Relaxed crystal structures

CsHoCdTe3 (Cmcm), relaxed in PBE:
{"group": "Cmcm", "cell": {"a": 4.534, "b": 17.392, "c": 11.852}, "sites": [["Cs", "4c", 0, 0.2486, 0.25], ["Ho", "4a", 0, 0, 0], ["Cd", "4c", 0, 0.5369, 0.25], ["Te", "4c", 0, 0.935, 0.25], ["Te", "8f", 0, 0.3809, 0.5458]]}

CsYZnTe3 (Cmcm), relaxed in PBE:
{"group": "Cmcm", "cell": {"a": 4.437, "b": 17.336, "c": 11.739}, "sites": [["Cs", "4c", 0, 0.2521, 0.25], ["Y", "4a", 0, 0, 0], ["Zn", "4c", 0, 0.5353, 0.25], ["Te", "4c", 0, 0.9397, 0.25], ["Te", "8f", 0, 0.3819, 0.5591]]}

CsYMgTe3 (Cmcm), relaxed in PBE:
{"group": "Cmcm", "cell": {"a": 4.55, "b": 17.327, "c": 11.895}, "sites": [["Cs", "4c", 0, 0.2524, 0.25], ["Y", "4a", 0, 0, 0], ["Mg", "4c", 0, 0.5342, 0.25], ["Te", "4c", 0, 0.9374, 0.25], ["Te", "8f", 0, 0.3818, 0.5519]]}

CsCaScTe3 (Cmcm), relaxed in PBE:
{"group": "Cmcm", "cell": {"a": 4.723, "b": 17.409, "c": 12.293}, "sites": [["Cs", "4c", 0, 0.2531, 0.25], ["Ca", "4a", 0, 0, 0], ["Sc", "4c", 0, 0.5322, 0.25], ["Te", "4c", 0, 0.9392, 0.25], ["Te", "8f", 0, 0.3813, 0.5644]]}

CsCaScTe3 (Cmcm), relaxed in PBE:
{"group": "Cmcm", "cell": {"a": 4.589, "b": 17.48, "c": 11.972}, "sites": [["Cs", "4c", 0, 0.2577, 0.25], ["Sc", "4a", 0, 0, 0], ["Ca", "4c", 0, 0.5379, 0.25], ["Te", "4c", 0, 0.9341, 0.25], ["Te", "8f", 0, 0.387, 0.5283]]}

CsLaZnTe3 (Cmcm), relaxed in PBE:
{"group": "Cmcm", "cell": {"a": 4.6, "b": 17.283, "c": 12.245}, "sites": [["Cs", "4c", 0, 0.2537, 0.25], ["La", "4a", 0, 0, 0], ["Zn", "4c", 0, 0.5353, 0.25], ["Te", "4c", 0, 0.9401, 0.25], ["Te", "8f", 0, 0.3787, 0.5693]]}

CsBaScTe3 (Cmcm), relaxed in PBE:
{"group": "Cmcm", "cell": {"a": 4.937, "b": 17.187, "c": 13.863}, "sites": [["Cs", "4c", 0, 0.2511, 0.25], ["Ba", "4a", 0, 0, 0], ["Sc", "4c", 0, 0.5334, 0.25], ["Te", "4c", 0, 0.9439, 0.25], ["Te", "8f", 0, 0.3758, 0.5883]]}

CsLuMgTe3 (Cmcm), relaxed in PBE:
{"group": "Cmcm", "cell": {"a": 4.497, "b": 17.34, "c": 11.756}, "sites": [["Cs", "4c", 0, 0.2521, 0.25], ["Lu", "4a", 0, 0, 0], ["Mg", "4c", 0, 0.5344, 0.25], ["Te", "4c", 0, 0.9374, 0.25], ["Te", "8f", 0, 0.3832, 0.5488]]}

CsLaAlAsTe2 (Cmcm), relaxed in PBE:
{"group": "Cmcm", "cell": {"a": 4.39, "b": 17.049, "c": 11.915}, "sites": [["Cs", "4c", 0, 0.2757, 0.25], ["La", "4a", 0, 0, 0], ["Al", "4c", 0, 0.5366, 0.25], ["As", "4c", 0, 0.955, 0.25], ["Te", "8f", 0, 0.3696, 0.5692]]}
